Relaxed surfaces of MnFePd6 (P4/mmm)

Miller indices refer to the conventional cell with roughly a = 3.9 Å, c = 7.8 Å. A slab's termination, or an adsorbate's site, needn't be the most stable one. Unless it was free, the lattice is the bulk crystal's, which may come from another functional.

A (112) slab with CO added as an adsorbate (1 C, 4 Fe, 4 Mn, 1 O and 24 Pd atoms, net moment 35.3 μB), relaxed in RPBE with the first 16 atoms held:
34
Lattice="5.5773 0 0 0 9.6534 0 0 0 21.1482" pbc="T T F"
Pd 0 1.59 5.893
Pd 1.41 3.993 5.889
Pd 4.168 3.993 5.889
Pd 2.789 6.431 5.906
Pd 1.389 8.887 5.906
Pd 4.189 8.887 5.906
Mn 0 6.435 6.002
Fe 2.789 1.608 6.1
Mn 2.789 4.821 8.116
Fe 0 9.649 8.089
Pd 1.383 2.384 8.181
Pd 4.195 2.384 8.181
Pd 0 4.818 8.188
Pd 1.396 7.273 8.208
Pd 4.181 7.273 8.208
Pd 2.789 9.648 8.188
Pd 1.393 0.767 10.438
Pd 4.184 0.767 10.438
Pd 0 8.049 10.443
Mn 0 3.22 10.524
Pd 2.789 3.227 10.458
Pd 1.405 5.659 10.458
Pd 4.172 5.659 10.457
Fe 2.789 8.049 10.541
Fe 0 6.436 12.604
Pd 0 1.614 12.733
Mn 2.789 1.612 12.655
Pd 1.384 4.026 12.745
Pd 4.194 4.027 12.745
Pd 2.788 6.453 12.719
Pd 1.405 8.831 12.716
Pd 4.172 8.831 12.716
C 5.56 6.377 14.409
O 5.553 6.355 15.574

A (112) slab (4 Fe, 4 Mn and 24 Pd atoms, net moment 36.7 μB), relaxed in RPBE with the first 16 atoms held:
32
Lattice="5.5773 0 0 0 9.6534 0 0 0 21.1482" pbc="T T F"
Pd 0 1.59 5.893
Pd 1.41 3.993 5.889
Pd 4.168 3.993 5.889
Pd 2.789 6.431 5.906
Pd 1.389 8.887 5.906
Pd 4.189 8.887 5.906
Mn 0 6.435 6.002
Fe 2.789 1.608 6.1
Mn 2.789 4.821 8.116
Fe 0 9.649 8.089
Pd 1.383 2.384 8.181
Pd 4.195 2.384 8.181
Pd 0 4.818 8.188
Pd 1.396 7.273 8.208
Pd 4.181 7.273 8.208
Pd 2.789 9.648 8.188
Pd 1.393 0.77 10.438
Pd 4.184 0.769 10.438
Mn 0 3.225 10.527
Pd 2.789 3.227 10.456
Pd 1.405 5.661 10.466
Pd 4.172 5.661 10.466
Pd 0 8.051 10.452
Fe 2.789 8.047 10.552
Mn 2.789 1.613 12.643
Fe 0 6.442 12.551
Pd 0 1.618 12.738
Pd 2.788 6.46 12.749
Pd 1.4 8.814 12.736
Pd 4.177 8.814 12.736
Pd 1.378 4.054 12.757
Pd 4.2 4.054 12.757
